Relaxed structures from a DFT study of these cases:
- tetrakis(dimethylamido)hafnium adsorbed on a full inhibitor layer of iodoethane (bound by EtI → C2H4* + I* + ½ H2; 2.7 per nm²) on bare W(110)
- the reaction Hf(NMe2)4 → Hf(NMe2)3* + NMe2* (Hf(NMe2)4 = tetrakis(dimethylamido)hafnium) at a full inhibitor layer of iodoethane (bound by EtI → C2H4* + I* + ½ H2; 2.7 per nm²) on bare W(110)
- the reaction Hf(NMe2)4 → C8H23HfN4* + H* (by C-H scission; Hf(NMe2)4 = tetrakis(dimethylamido)hafnium) at a full inhibitor layer of iodoethane (bound by EtI → C2H4* + I* + ½ H2; 2.7 per nm²) on bare W(110)
- the reaction [I]* + Hf(NMe2)4 → NMe2* + [I]Hf(NMe2)3 (Hf(NMe2)4 = tetrakis(dimethylamido)hafnium) at a full inhibitor layer of iodoethane (bound by EtI → C2H4* + I* + ½ H2; 2.7 per nm²) on bare W(110)
- tetrakis(dimethylamido)hafnium adsorbed on a full inhibitor layer of iodoethane (bound by EtI → C2H4* + I* + ½ H2; 2.7 per nm²), less one molecule per cell, on bare W(110)
- the reaction Hf(NMe2)4 → C8H23HfN4* + H* (by C-H scission; Hf(NMe2)4 = tetrakis(dimethylamido)hafnium) at a full inhibitor layer of iodoethane (bound by EtI → C2H4* + I* + ½ H2; 2.7 per nm²), less one molecule per cell, on bare W(110)
- the reaction Hf(NMe2)4 → Hf(NMe2)3* + NMe2* (Hf(NMe2)4 = tetrakis(dimethylamido)hafnium) at a full inhibitor layer of iodoethane (bound by EtI → C2H4* + I* + ½ H2; 2.7 per nm²), less one molecule per cell, on bare W(110)
- the reaction [I]* + Hf(NMe2)4 → NMe2* + [I]Hf(NMe2)3 (Hf(NMe2)4 = tetrakis(dimethylamido)hafnium) at a full inhibitor layer of iodoethane (bound by EtI → C2H4* + I* + ½ H2; 2.7 per nm²), less one molecule per cell, on bare W(110)

They can include metastable forms and reference structures, such as a clean host or a free molecule. Learned potentials proposed many of the starting structures, and made any amorphous part.

A slab (C14H36HfI3N4W84), relaxed in r2SCAN+rVV10 with the first 42 atoms held:
142
Lattice="12.9382 0 0 -5.9863 11.47 0 0 0 30" pbc="T T F"
W 3.862 0.273 6
W 11.586 0.819 6
W 6.373 1.365 6
W 1.159 1.912 6
W 8.883 2.458 6
W 3.669 3.004 6
W -1.545 3.55 6
W 6.179 4.096 6
W 0.965 4.643 6
W 8.69 5.189 6
W 3.476 5.735 6
W -1.738 6.281 6
W 5.986 6.827 6
W 0.772 7.374 6
W 8.497 7.92 6
W 3.283 8.466 6
W -1.931 9.012 6
W 5.793 9.558 6
W 0.579 10.104 6
W -4.635 10.651 6
W 3.09 11.197 6
W 0 0 8.235
W 7.724 0.546 8.235
W 2.51 1.092 8.235
W 10.235 1.639 8.235
W 5.021 2.185 8.235
W -0.193 2.731 8.235
W 7.531 3.277 8.235
W 2.317 3.823 8.235
W 10.042 4.37 8.235
W 4.828 4.916 8.235
W -0.386 5.462 8.235
W 7.338 6.008 8.235
W 2.124 6.554 8.235
W -3.09 7.101 8.235
W 4.635 7.647 8.235
W -0.579 8.193 8.235
W 7.145 8.739 8.235
W 1.931 9.285 8.235
W -3.283 9.832 8.235
W 4.441 10.378 8.235
W -0.772 10.924 8.235
W 3.859 0.259 10.473
W 11.59 0.821 10.49
W 6.371 1.371 10.504
W 1.145 1.918 10.466
W 8.885 2.46 10.464
W 3.665 2.995 10.471
W -1.534 3.552 10.483
W 6.166 4.091 10.462
W 0.96 4.64 10.477
W 8.688 5.176 10.477
W 3.479 5.749 10.467
W -1.74 6.273 10.464
W 5.985 6.827 10.457
W 0.758 7.378 10.461
W 8.497 7.915 10.468
W 3.297 8.48 10.468
W -1.923 9.014 10.489
W 5.786 9.536 10.478
W 0.58 10.103 10.474
W -4.623 10.644 10.464
W 3.085 11.201 10.462
W 0.025 0.004 12.6
W 7.724 0.586 12.622
W 2.512 1.01 12.634
W 10.263 1.599 12.627
W 2.311 3.897 12.619
W 4.74 4.899 12.641
W 7.362 5.989 12.591
W 2.139 6.597 12.628
W -3.098 7.061 12.639
W -0.591 8.152 12.623
W 7.157 8.659 12.627
W 1.939 9.301 12.59
W 5.032 2.243 12.655
W 7.525 3.283 12.732
W 10.02 4.369 12.664
W -0.364 5.464 12.672
W 4.617 7.617 12.749
W -3.257 9.803 12.671
W 4.483 10.401 12.738
W -0.802 10.903 12.742
W -0.237 2.746 12.829
H 1.658 2.376 13.538
C 0.581 4.142 14.467
H 12.671 0.013 14.641
C 10.491 0.223 14.59
C 8.657 3.843 14.559
C 7.424 4.634 14.556
C 4.661 6.299 14.584
C 3.431 7.099 14.591
C 5.731 10.884 14.551
H 10.695 1.328 14.686
H 9.583 4.515 14.666
H 0.195 5.19 14.737
H 4.454 5.184 14.683
H 7.621 5.738 14.663
H 2.484 6.472 14.672
H 1.65 4.165 14.801
I 4.083 1.023 15.002
H -0.353 7.384 15.017
I -4.153 8.565 15.04
I 1.108 10.509 14.965
N -0.167 3.045 15.074
H 6.621 4.352 15.233
H 5.819 10.038 15.23
H 1.126 1.355 15.282
H 8.748 3.014 15.252
H 5.462 6.568 15.272
H 3.339 7.929 15.288
H 3.733 11.411 15.302
C 0.643 2.114 15.895
C -0.679 7.588 16.048
H -1.349 8.459 16.029
H 1.408 2.647 16.465
Hf -1.233 4.401 16.481
H -0.009 1.6 16.607
N -1.312 6.429 16.618
H 0.219 7.881 16.619
H 9.126 1.692 17.009
H 10.882 1.619 17.161
H 1.291 5.789 17.183
N 10.067 3.562 17.325
H 7.97 3.752 17.349
C 9.989 2.13 17.534
H 8.852 5.271 17.5
C 8.862 4.219 17.789
H 2.252 4.433 17.796
H -2.6 7.474 17.938
N 0.15 4.192 17.951
C 1.336 5.024 17.964
C -1.774 6.75 17.965
H -2.129 5.862 18.497
H 9.883 1.881 18.6
H -0.962 7.179 18.571
H 1.036 2.519 18.9
H 8.761 4.156 18.882
H 1.46 5.539 18.928
H -0.73 2.617 19.024
C 0.185 3.211 19.009
H 0.287 3.692 19.994

A slab (C14H36HfI3N4W84), relaxed in r2SCAN+rVV10 with the first 42 atoms held:
142
Lattice="12.9382 0 0 -5.9863 11.47 0 0 0 30" pbc="T T F"
W 3.862 0.273 6
W 11.586 0.819 6
W 6.373 1.365 6
W 1.159 1.912 6
W 8.883 2.458 6
W 3.669 3.004 6
W -1.545 3.55 6
W 6.179 4.096 6
W 0.965 4.643 6
W 8.69 5.189 6
W 3.476 5.735 6
W -1.738 6.281 6
W 5.986 6.827 6
W 0.772 7.374 6
W 8.497 7.92 6
W 3.283 8.466 6
W -1.931 9.012 6
W 5.793 9.558 6
W 0.579 10.104 6
W -4.635 10.651 6
W 3.09 11.197 6
W 0 0 8.235
W 7.724 0.546 8.235
W 2.51 1.092 8.235
W 10.235 1.639 8.235
W 5.021 2.185 8.235
W -0.193 2.731 8.235
W 7.531 3.277 8.235
W 2.317 3.823 8.235
W 10.042 4.37 8.235
W 4.828 4.916 8.235
W -0.386 5.462 8.235
W 7.338 6.008 8.235
W 2.124 6.554 8.235
W -3.09 7.101 8.235
W 4.635 7.647 8.235
W -0.579 8.193 8.235
W 7.145 8.739 8.235
W 1.931 9.285 8.235
W -3.283 9.832 8.235
W 4.441 10.378 8.235
W -0.772 10.924 8.235
W 3.666 3.015 10.437
W 3.092 11.192 10.446
W 3.861 0.274 10.479
W 11.584 0.82 10.484
W 6.379 1.382 10.481
W 1.153 1.914 10.47
W 8.881 2.469 10.478
W -1.534 3.549 10.473
W 6.18 4.084 10.484
W 0.956 4.64 10.475
W 8.685 5.168 10.488
W 3.481 5.747 10.472
W -1.735 6.28 10.471
W 5.985 6.831 10.458
W 0.764 7.375 10.461
W 8.497 7.918 10.465
W 3.286 8.489 10.49
W -1.925 9.017 10.478
W 5.785 9.535 10.482
W 0.573 10.108 10.486
W -4.627 10.642 10.453
W 0.005 0.01 12.59
W 7.702 0.559 12.568
W 2.494 1.061 12.617
W 10.258 1.623 12.614
W 4.998 2.192 12.643
W 2.32 3.866 12.637
W 4.776 4.93 12.626
W 7.371 6.007 12.6
W 2.148 6.569 12.608
W -3.089 7.093 12.627
W 7.157 8.673 12.629
W 1.919 9.348 12.641
W -3.262 9.88 12.64
W 10.038 4.379 12.662
W -0.343 5.452 12.669
W -0.582 8.123 12.652
W 4.444 10.413 12.744
W -0.784 10.887 12.698
W -0.189 2.706 12.777
W 4.631 7.615 12.757
W 7.553 3.331 12.862
H 3.329 2.414 13.674
C 0.705 3.976 14.427
H 12.591 0.095 14.636
C 10.411 0.232 14.572
C 8.795 4 14.634
C 7.542 4.769 14.631
C 4.644 6.311 14.591
C 3.406 7.095 14.583
C 5.674 10.93 14.554
H 10.576 1.348 14.672
H 1.805 4.117 14.68
H 9.711 4.669 14.676
H 4.463 5.191 14.678
H 7.718 5.881 14.663
H 2.46 6.466 14.657
H 0.238 4.931 14.806
H 1.661 1.225 14.886
I 6.469 1.535 14.973
I -4.153 8.744 15.036
N 0.174 2.774 15.061
I 0.25 9.207 15.08
H 5.784 10.09 15.236
H 5.435 6.592 15.285
H 3.302 7.926 15.277
H 3.635 11.408 15.261
H 8.912 3.214 15.377
H 6.775 4.523 15.364
C 1.218 1.905 15.634
H -1.857 6.19 15.587
H 2.013 2.481 16.116
H 0.772 1.234 16.381
H 9.594 6.329 16.532
C -2.265 6.142 16.6
Hf -0.95 3.201 16.87
N -2.004 4.87 17.221
H -1.827 6.971 17.179
H 8.939 0.951 17.31
H 4.841 10.96 17.354
H 12.462 0.118 17.529
N 10.94 1.589 17.526
H 9.132 2.679 17.623
C 11.429 0.264 17.851
C 9.53 1.692 17.868
H 0.493 5.618 17.934
N 0.582 3.525 18.159
H 2.124 4.974 18.188
C 1.067 4.859 18.471
H 2.387 2.524 18.641
C -2.494 4.849 18.593
H 9.351 4.961 18.632
H 0.93 1.52 18.706
H 11.384 0.075 18.933
H 9.357 1.511 18.939
C 1.317 2.522 18.9
H 10.697 3.907 19.096
H -2.047 5.662 19.182
H 0.994 5.073 19.547
H 1.245 2.696 19.983

A slab (C6H12I3W84), relaxed in r2SCAN+rVV10 with the first 42 atoms held:
105
Lattice="12.9382 0 0 -5.9863 11.47 0 0 0 22.5" pbc="T T F"
W 3.862 0.273 6
W 11.586 0.819 6
W 6.373 1.365 6
W 1.159 1.912 6
W 8.883 2.458 6
W 3.669 3.004 6
W -1.545 3.55 6
W 6.179 4.096 6
W 0.965 4.643 6
W 8.69 5.189 6
W 3.476 5.735 6
W -1.738 6.281 6
W 5.986 6.827 6
W 0.772 7.374 6
W 8.497 7.92 6
W 3.283 8.466 6
W -1.931 9.012 6
W 5.793 9.558 6
W 0.579 10.104 6
W -4.635 10.651 6
W 3.09 11.197 6
W 0 0 8.235
W 7.724 0.546 8.235
W 2.51 1.092 8.235
W 10.235 1.639 8.235
W 5.021 2.185 8.235
W -0.193 2.731 8.235
W 7.531 3.277 8.235
W 2.317 3.823 8.235
W 10.042 4.37 8.235
W 4.828 4.916 8.235
W -0.386 5.462 8.235
W 7.338 6.008 8.235
W 2.124 6.554 8.235
W -3.09 7.101 8.235
W 4.635 7.647 8.235
W -0.579 8.193 8.235
W 7.145 8.739 8.235
W 1.931 9.285 8.235
W -3.283 9.832 8.235
W 4.441 10.378 8.235
W -0.772 10.924 8.235
W 3.658 3.016 10.441
W 3.095 11.191 10.449
W 3.861 0.275 10.481
W 11.581 0.804 10.48
W 6.375 1.38 10.487
W 1.153 1.905 10.46
W 8.881 2.466 10.478
W -1.543 3.542 10.459
W 6.177 4.086 10.483
W 0.962 4.648 10.458
W 8.687 5.169 10.49
W 3.478 5.748 10.481
W -1.73 6.277 10.461
W 5.983 6.827 10.462
W 0.768 7.38 10.465
W 8.496 7.917 10.466
W 3.288 8.484 10.495
W -1.929 9.02 10.486
W 5.787 9.539 10.487
W 0.574 10.109 10.487
W -4.627 10.645 10.467
W 0.009 0.034 12.632
W 7.722 0.548 12.566
W 2.494 1.088 12.64
W 10.278 1.614 12.633
W 4.963 2.195 12.639
W -0.192 2.729 12.616
W 2.31 3.81 12.602
W 4.768 4.903 12.637
W -0.379 5.456 12.627
W 7.36 5.992 12.6
W 2.116 6.515 12.627
W -3.095 7.095 12.648
W -0.588 8.142 12.641
W 7.147 8.673 12.626
W 1.926 9.341 12.645
W 10.05 4.382 12.672
W -3.269 9.89 12.654
W -0.791 10.905 12.728
W 7.566 3.324 12.848
W 4.618 7.604 12.756
W 4.457 10.414 12.762
C 10.44 0.241 14.604
C 8.818 4.008 14.64
C 7.544 4.745 14.629
C 4.626 6.284 14.584
C 3.384 7.063 14.58
C 5.699 10.934 14.584
H 12.614 0.114 14.678
H 10.633 1.355 14.69
H 9.714 4.703 14.696
H 4.44 5.167 14.685
H 7.695 5.857 14.67
H 2.453 6.415 14.675
I 6.452 1.522 14.932
I -4.064 8.565 14.996
I 0.238 9.222 15.05
H 5.418 6.571 15.275
H 3.283 7.893 15.275
H 5.806 10.096 15.269
H 3.664 11.426 15.296
H 8.951 3.224 15.382
H 6.783 4.484 15.36

A slab (C14H36HfI3N4W84), relaxed in r2SCAN+rVV10 with the first 42 atoms held:
142
Lattice="12.9382 0 0 -5.9863 11.47 0 0 0 30" pbc="T T F"
W 3.862 0.273 6
W 11.586 0.819 6
W 6.373 1.365 6
W 1.159 1.912 6
W 8.883 2.458 6
W 3.669 3.004 6
W -1.545 3.55 6
W 6.179 4.096 6
W 0.965 4.643 6
W 8.69 5.189 6
W 3.476 5.735 6
W -1.738 6.281 6
W 5.986 6.827 6
W 0.772 7.374 6
W 8.497 7.92 6
W 3.283 8.466 6
W -1.931 9.012 6
W 5.793 9.558 6
W 0.579 10.104 6
W -4.635 10.651 6
W 3.09 11.197 6
W 0 0 8.235
W 7.724 0.546 8.235
W 2.51 1.092 8.235
W 10.235 1.639 8.235
W 5.021 2.185 8.235
W -0.193 2.731 8.235
W 7.531 3.277 8.235
W 2.317 3.823 8.235
W 10.042 4.37 8.235
W 4.828 4.916 8.235
W -0.386 5.462 8.235
W 7.338 6.008 8.235
W 2.124 6.554 8.235
W -3.09 7.101 8.235
W 4.635 7.647 8.235
W -0.579 8.193 8.235
W 7.145 8.739 8.235
W 1.931 9.285 8.235
W -3.283 9.832 8.235
W 4.441 10.378 8.235
W -0.772 10.924 8.235
W 3.081 11.2 10.449
W 3.855 0.262 10.48
W 11.593 0.828 10.488
W 6.372 1.373 10.493
W 1.141 1.912 10.458
W 8.882 2.467 10.455
W 3.667 3 10.459
W -1.534 3.552 10.475
W 6.172 4.096 10.461
W 0.953 4.619 10.496
W 8.685 5.183 10.467
W 3.477 5.745 10.472
W -1.737 6.277 10.481
W 5.987 6.83 10.453
W 0.761 7.366 10.482
W 8.497 7.926 10.465
W 3.286 8.468 10.465
W -1.915 9.02 10.485
W 5.785 9.534 10.475
W 0.577 10.096 10.475
W -4.623 10.645 10.47
W 0.021 0.021 12.579
W 7.728 0.606 12.599
W 2.504 1.071 12.613
W 10.249 1.62 12.599
W 5.034 2.251 12.64
W 2.303 3.835 12.598
W 4.76 4.902 12.617
W 7.39 6.015 12.598
W -3.061 7.067 12.607
W 7.16 8.664 12.646
W 1.93 9.274 12.575
W 7.543 3.29 12.738
W 10.038 4.37 12.654
W -0.388 5.47 12.727
W 2.104 6.536 12.709
W 4.615 7.624 12.715
W -0.595 8.139 12.688
W -3.275 9.81 12.699
W 4.457 10.391 12.699
W -0.803 10.882 12.735
W -0.177 2.711 12.945
C 10.391 0.24 14.529
C 7.453 4.657 14.547
C 4.757 6.303 14.543
C 5.609 10.887 14.527
H 10.6 1.34 14.62
C 8.691 3.873 14.576
H 4.554 5.188 14.641
H 7.656 5.77 14.645
C 3.533 7.104 14.582
H 6.569 11.444 14.629
H 9.597 4.546 14.666
H 2.59 6.479 14.724
N -0.185 2.421 14.946
I 1.103 10.582 14.859
I 4.119 1.039 14.961
H 1.374 1.009 15.168
H 6.649 4.384 15.228
H 5.572 6.562 15.217
I -4.498 9.152 15.174
H 5.658 10.04 15.206
H 3.624 11.452 15.238
H 8.783 3.059 15.293
H 2.536 4.126 15.314
H 3.473 7.952 15.261
H -1.799 3.688 15.433
H -2.847 6.85 15.544
C 0.691 1.597 15.768
Hf 0.019 6.263 15.802
C -1.148 2.958 15.891
H 11.191 2.151 16.34
H 0.095 0.906 16.383
C 2.596 4.404 16.372
H -1.647 8.728 16.446
H 1.26 2.222 16.462
H 3.547 4.931 16.535
H 9.233 5.645 16.508
C -2.9 6.394 16.537
H -0.606 3.434 16.712
N 0.351 8.082 16.696
N 1.475 5.225 16.769
N -1.637 5.796 16.896
H 2.644 3.48 16.964
C -0.807 8.845 17.135
H -3.208 7.176 17.245
H 2.379 7.844 17.204
H -0.582 9.92 17.173
H 1.77 9.499 17.37
C 1.509 8.437 17.488
H 10.381 4.298 18.053
C -1.787 5.079 18.143
H -1.135 8.543 18.142
C 1.53 5.416 18.213
H -0.863 4.595 18.452
H 2.495 5.845 18.517
H 0.744 6.087 18.563
H 1.326 8.285 18.563
H 1.418 4.457 18.739
H -2.106 5.75 18.955

A slab (C14H36HfI3N4W84), relaxed in r2SCAN+rVV10 with the first 42 atoms held:
142
Lattice="12.9382 0 0 -5.9863 11.47 0 0 0 30" pbc="T T F"
W 3.862 0.273 6
W 11.586 0.819 6
W 6.373 1.365 6
W 1.159 1.912 6
W 8.883 2.458 6
W 3.669 3.004 6
W -1.545 3.55 6
W 6.179 4.096 6
W 0.965 4.643 6
W 8.69 5.189 6
W 3.476 5.735 6
W -1.738 6.281 6
W 5.986 6.827 6
W 0.772 7.374 6
W 8.497 7.92 6
W 3.283 8.466 6
W -1.931 9.012 6
W 5.793 9.558 6
W 0.579 10.104 6
W -4.635 10.651 6
W 3.09 11.197 6
W 0 0 8.235
W 7.724 0.546 8.235
W 2.51 1.092 8.235
W 10.235 1.639 8.235
W 5.021 2.185 8.235
W -0.193 2.731 8.235
W 7.531 3.277 8.235
W 2.317 3.823 8.235
W 10.042 4.37 8.235
W 4.828 4.916 8.235
W -0.386 5.462 8.235
W 7.338 6.008 8.235
W 2.124 6.554 8.235
W -3.09 7.101 8.235
W 4.635 7.647 8.235
W -0.579 8.193 8.235
W 7.145 8.739 8.235
W 1.931 9.285 8.235
W -3.283 9.832 8.235
W 4.441 10.378 8.235
W -0.772 10.924 8.235
W 5.986 6.827 10.449
W 3.086 11.199 10.449
W 3.858 0.264 10.477
W 11.593 0.829 10.487
W 6.37 1.373 10.488
W 1.144 1.914 10.454
W 8.885 2.464 10.454
W 3.664 2.999 10.46
W -1.538 3.549 10.479
W 6.166 4.095 10.453
W 0.952 4.621 10.496
W 8.688 5.186 10.478
W 3.475 5.746 10.47
W -1.737 6.269 10.485
W 0.76 7.369 10.482
W 8.495 7.919 10.471
W 3.286 8.47 10.468
W -1.925 9.014 10.492
W 5.787 9.536 10.47
W 0.576 10.097 10.479
W -4.622 10.648 10.462
W 0.049 0.025 12.577
W 7.746 0.601 12.585
W 2.505 1.071 12.628
W 10.268 1.598 12.615
W 5.023 2.246 12.637
W 2.299 3.841 12.595
W 10.022 4.371 12.646
W 4.752 4.902 12.615
W 7.368 5.985 12.603
W 7.149 8.656 12.617
W 1.933 9.28 12.588
W 7.524 3.273 12.716
W -0.406 5.485 12.714
W 2.097 6.549 12.696
W -3.089 7.071 12.683
W 4.614 7.617 12.716
W -0.593 8.146 12.689
W -3.254 9.837 12.664
W 4.478 10.391 12.703
W -0.791 10.873 12.739
W -0.177 2.727 12.933
C 4.725 6.295 14.548
C 5.74 10.815 14.497
C 10.522 0.18 14.568
C 8.639 3.758 14.554
H 9.582 4.364 14.642
C 7.439 4.6 14.557
H 4.502 5.184 14.646
C 3.517 7.122 14.582
H 6.713 11.371 14.59
H 10.744 1.273 14.675
H 7.675 5.695 14.682
H 2.554 6.536 14.72
I 1.17 10.66 14.869
I 4.078 1.07 14.992
N -0.214 2.601 14.957
I -4.186 8.683 15.032
H 6.621 4.328 15.22
H 2.303 4.425 15.163
H 5.543 6.544 15.223
H 5.816 9.962 15.17
H 1.222 1.09 15.313
H 8.707 2.926 15.252
H -1.565 4.171 15.273
H 3.473 7.97 15.263
H 3.773 11.369 15.29
H 9.759 5.801 15.659
C 0.497 1.694 15.848
C -1.123 3.34 15.82
Hf -0.147 6.526 15.868
H 10.997 2.701 16.188
C 2.376 4.56 16.248
H -0.216 1.027 16.356
H 3.356 5.004 16.475
H 1.009 2.254 16.637
H -1.547 9.106 16.591
H 2.368 3.567 16.713
H -0.592 3.724 16.698
C 9.886 5.762 16.738
N 1.302 5.388 16.757
N 0.364 8.242 16.846
H 9.752 4.723 17.079
N -1.77 6.313 17.109
H -0.308 10.23 17.148
H 9.066 6.353 17.173
C -0.667 9.197 17.229
H 2.345 7.752 17.348
H 1.974 9.485 17.433
C 1.573 8.475 17.61
C 1.353 5.308 18.21
H -0.978 9.057 18.273
C -1.772 6.542 18.542
H 1.128 4.288 18.558
H 2.358 5.559 18.579
H 0.65 5.986 18.683
H 1.382 8.402 18.693
H -2.64 7.15 18.835
H -0.878 7.067 18.871
H -1.837 5.596 19.102

A slab (C14H36HfI3N4W84), relaxed in r2SCAN+rVV10 with the first 42 atoms held:
142
Lattice="12.9382 0 0 -5.9863 11.47 0 0 0 30" pbc="T T F"
W 3.862 0.273 6
W 11.586 0.819 6
W 6.373 1.365 6
W 1.159 1.912 6
W 8.883 2.458 6
W 3.669 3.004 6
W -1.545 3.55 6
W 6.179 4.096 6
W 0.965 4.643 6
W 8.69 5.189 6
W 3.476 5.735 6
W -1.738 6.281 6
W 5.986 6.827 6
W 0.772 7.374 6
W 8.497 7.92 6
W 3.283 8.466 6
W -1.931 9.012 6
W 5.793 9.558 6
W 0.579 10.104 6
W -4.635 10.651 6
W 3.09 11.197 6
W 0 0 8.235
W 7.724 0.546 8.235
W 2.51 1.092 8.235
W 10.235 1.639 8.235
W 5.021 2.185 8.235
W -0.193 2.731 8.235
W 7.531 3.277 8.235
W 2.317 3.823 8.235
W 10.042 4.37 8.235
W 4.828 4.916 8.235
W -0.386 5.462 8.235
W 7.338 6.008 8.235
W 2.124 6.554 8.235
W -3.09 7.101 8.235
W 4.635 7.647 8.235
W -0.579 8.193 8.235
W 7.145 8.739 8.235
W 1.931 9.285 8.235
W -3.283 9.832 8.235
W 4.441 10.378 8.235
W -0.772 10.924 8.235
W 3.861 0.281 10.473
W 11.585 0.813 10.481
W 6.381 1.379 10.498
W 1.159 1.916 10.472
W 8.89 2.464 10.461
W 3.678 3.007 10.466
W -1.547 3.541 10.459
W 6.167 4.086 10.471
W 0.965 4.636 10.474
W 8.687 5.181 10.477
W 3.471 5.732 10.484
W -1.735 6.28 10.468
W 5.98 6.825 10.459
W 0.766 7.381 10.459
W 8.496 7.917 10.468
W 3.293 8.482 10.481
W -1.932 9.016 10.485
W 5.785 9.537 10.487
W 0.576 10.107 10.465
W -4.629 10.644 10.457
W 3.084 11.203 10.462
W 0.004 0.02 12.619
W 7.722 0.567 12.589
W 2.514 1.066 12.593
W 10.282 1.627 12.631
W 4.737 4.885 12.626
W -0.394 5.496 12.61
W 7.37 6 12.584
W 2.113 6.529 12.619
W 7.147 8.676 12.626
W 1.935 9.338 12.602
W 5.019 2.175 12.725
W -0.167 2.703 12.696
W 7.556 3.297 12.731
W 2.266 3.844 12.72
W 10.041 4.389 12.651
W -3.098 7.098 12.664
W 4.61 7.605 12.748
W -0.587 8.158 12.655
W -3.268 9.863 12.654
W -0.762 10.916 12.654
W 4.462 10.416 12.761
N 0.996 3.3 14.471
C 7.472 4.653 14.544
C 10.408 0.262 14.594
C 8.706 3.859 14.581
H 7.662 5.757 14.65
C 4.642 6.279 14.563
C 3.41 7.077 14.576
C 5.662 10.935 14.587
H 12.583 0.102 14.673
H 10.622 1.374 14.685
H 9.634 4.509 14.69
H 4.43 5.159 14.651
H 2.469 6.44 14.655
H 0.087 5.238 14.779
H 1.929 1.412 14.881
I -4.078 8.578 15.035
I 0.29 9.514 14.989
H 6.641 4.377 15.2
H 8.774 3.041 15.297
C 0.425 4.343 15.333
H 5.446 6.537 15.252
H 3.315 7.907 15.273
H 5.758 10.1 15.278
H 3.627 11.456 15.287
C 1.455 2.258 15.4
I 5.228 1.931 15.721
H -0.433 3.953 15.895
H 0.616 1.84 15.975
H 1.174 4.723 16.043
H 2.192 2.67 16.1
H 9.53 5.099 16.908
H 3.257 5.73 16.954
H 7.935 5.839 16.978
H 5.057 7.42 17.338
H 3.452 4.109 17.632
C 8.665 5.27 17.562
Hf 6.13 3.698 17.775
C 3.664 5.173 17.808
N 8.1 4.019 18.042
N 5.097 5.402 17.951
H 9.926 2.967 18.108
C 5.402 6.797 18.175
H 6.476 6.947 18.292
H 8.993 5.904 18.397
H 6.837 1.05 18.524
H 3.117 5.474 18.712
C 9.087 3.244 18.764
H 4.908 7.165 19.084
H 5.343 0.422 19.208
H 8.651 2.328 19.162
C 6.113 1.196 19.335
N 5.531 2.525 19.283
H 9.503 3.814 19.606
H 3.691 2.007 20.178
H 4.114 3.73 20.243
H 6.632 1.015 20.286
C 4.52 2.72 20.297
H 4.935 2.575 21.304

A slab (C8H18I2NW84), relaxed in r2SCAN+rVV10 with the first 42 atoms held:
113
Lattice="12.9382 0 0 -5.9863 11.47 0 0 0 30" pbc="T T F"
W 3.862 0.273 6
W 11.586 0.819 6
W 6.373 1.365 6
W 1.159 1.912 6
W 8.883 2.458 6
W 3.669 3.004 6
W -1.545 3.55 6
W 6.179 4.096 6
W 0.965 4.643 6
W 8.69 5.189 6
W 3.476 5.735 6
W -1.738 6.281 6
W 5.986 6.827 6
W 0.772 7.374 6
W 8.497 7.92 6
W 3.283 8.466 6
W -1.931 9.012 6
W 5.793 9.558 6
W 0.579 10.104 6
W -4.635 10.651 6
W 3.09 11.197 6
W 0 0 8.235
W 7.724 0.546 8.235
W 2.51 1.092 8.235
W 10.235 1.639 8.235
W 5.021 2.185 8.235
W -0.193 2.731 8.235
W 7.531 3.277 8.235
W 2.317 3.823 8.235
W 10.042 4.37 8.235
W 4.828 4.916 8.235
W -0.386 5.462 8.235
W 7.338 6.008 8.235
W 2.124 6.554 8.235
W -3.09 7.101 8.235
W 4.635 7.647 8.235
W -0.579 8.193 8.235
W 7.145 8.739 8.235
W 1.931 9.285 8.235
W -3.283 9.832 8.235
W 4.441 10.378 8.235
W -0.772 10.924 8.235
W 3.854 0.272 10.461
W 11.584 0.813 10.483
W 6.382 1.378 10.49
W 1.155 1.917 10.471
W 8.889 2.464 10.465
W 3.679 3.009 10.462
W -1.549 3.54 10.46
W 6.173 4.094 10.469
W 0.962 4.637 10.473
W 8.687 5.181 10.482
W 3.473 5.734 10.488
W -1.733 6.279 10.467
W 5.979 6.823 10.466
W 0.766 7.383 10.459
W 8.495 7.915 10.468
W 3.292 8.482 10.482
W -1.929 9.016 10.489
W 5.785 9.537 10.484
W 0.576 10.107 10.469
W -4.63 10.644 10.458
W 3.086 11.201 10.46
W 0.007 0.021 12.619
W 7.713 0.575 12.592
W 2.515 1.066 12.597
W 10.281 1.626 12.636
W 4.998 2.189 12.627
W -0.393 5.494 12.604
W 7.366 5.988 12.599
W 2.112 6.532 12.624
W 7.145 8.672 12.621
W 1.933 9.341 12.604
W -0.161 2.698 12.701
W 2.277 3.844 12.718
W 10.037 4.383 12.656
W 4.746 4.877 12.651
W -3.098 7.095 12.662
W -0.59 8.164 12.655
W -3.27 9.868 12.655
W -0.772 10.939 12.669
W 7.543 3.3 12.751
W 4.611 7.598 12.754
W 4.458 10.416 12.755
N 1.042 3.277 14.463
C 10.413 0.251 14.593
C 8.735 3.868 14.602
C 7.469 4.614 14.593
C 4.632 6.293 14.586
C 3.391 7.076 14.582
C 5.667 10.926 14.582
H 12.586 0.096 14.671
H 10.628 1.361 14.689
H 9.636 4.55 14.706
H 4.437 5.174 14.687
H 7.619 5.721 14.698
H 2.46 6.429 14.666
H 1.99 1.378 14.821
H 0.1 5.185 14.81
I -4.086 8.556 15.004
I 0.271 9.558 14.978
H 8.84 3.04 15.298
H 6.675 4.301 15.268
H 5.426 6.574 15.276
H 3.289 7.91 15.273
H 5.764 10.091 15.272
H 3.635 11.442 15.285
C 1.58 2.245 15.364
C 0.495 4.31 15.355
H 0.794 1.842 16.018
H 2.383 2.661 15.984
H -0.321 3.9 15.962
H 1.271 4.709 16.022
